Relaxed structures: P-3m1 Sc2C(01-11) on I4/mmm WSi2(001)

4 cells of Sc2C(01-11) on 8 of WSi2(001), with [1-213] along [100]; the film is strained by −0.2% and −2.2% in the plane and +1.0% along its normal. The learned potential PET-MAD placed the film on the substrate, for up to three pairs of terminations. DFT then relaxed up to 6 Å on each side of the interface, with the rest of the substrate held and the rest of the film rigid, and the same atoms of each slab alone.

The strained slab of P-3m1 Sc2C(01-11) alone (20 C and 40 Sc atoms), relaxed in r2SCAN+rVV10:
60
Lattice="-6.4072 0 0 -3.2036 -12.8144 0 0 0 24" pbc="T T F"
Sc -5.882 -12.393 6.652
Sc -6.682 -9.189 6.652
Sc -7.483 -5.985 6.652
Sc -1.877 -2.782 6.652
C -7.636 -11.131 6.956
C -2.029 -7.928 6.956
C -2.83 -4.724 6.956
C -3.631 -1.52 6.956
Sc -3.145 -9.907 7.161
Sc -3.946 -6.703 7.161
Sc -4.747 -3.5 7.161
Sc -5.548 -0.296 7.161
Sc -7.516 -11.093 9.178
Sc -8.317 -7.89 9.178
Sc -2.711 -4.686 9.178
Sc -3.512 -1.482 9.178
C -2.988 -9.86 9.415
C -3.789 -6.656 9.415
C -4.59 -3.453 9.415
C -5.391 -0.249 9.415
Sc -4.073 -11.832 9.717
Sc -4.874 -8.629 9.717
Sc -5.675 -5.425 9.717
Sc -6.476 -2.222 9.717
Sc -2.771 -9.799 11.686
Sc -3.572 -6.596 11.686
Sc -4.373 -3.392 11.686
Sc -5.174 -0.188 11.686
C -3.848 -11.772 11.996
C -4.649 -8.569 11.996
C -5.45 -5.365 11.996
C -6.251 -2.162 11.996
Sc -5.73 -10.548 12.308
Sc -6.53 -7.344 12.308
Sc -7.331 -4.141 12.308
Sc -1.725 -0.937 12.308
Sc -3.626 -11.717 14.276
Sc -4.426 -8.513 14.276
Sc -5.227 -5.31 14.276
Sc -6.028 -2.106 14.276
C -5.503 -10.486 14.558
C -6.304 -7.283 14.558
C -7.105 -4.079 14.558
C -1.499 -0.875 14.558
Sc -6.604 -12.466 14.791
Sc -7.405 -9.263 14.791
Sc -1.798 -6.059 14.791
Sc -2.599 -2.856 14.791
Sc -5.39 -10.458 16.8
Sc -6.191 -7.255 16.8
Sc -6.992 -4.051 16.8
Sc -1.385 -0.848 16.8
C -6.488 -12.439 17.023
C -7.289 -9.236 17.023
C -1.683 -6.032 17.023
C -2.484 -2.828 17.023
Sc -8.227 -11.179 17.343
Sc -2.621 -7.975 17.343
Sc -3.422 -4.771 17.343
Sc -4.223 -1.568 17.343
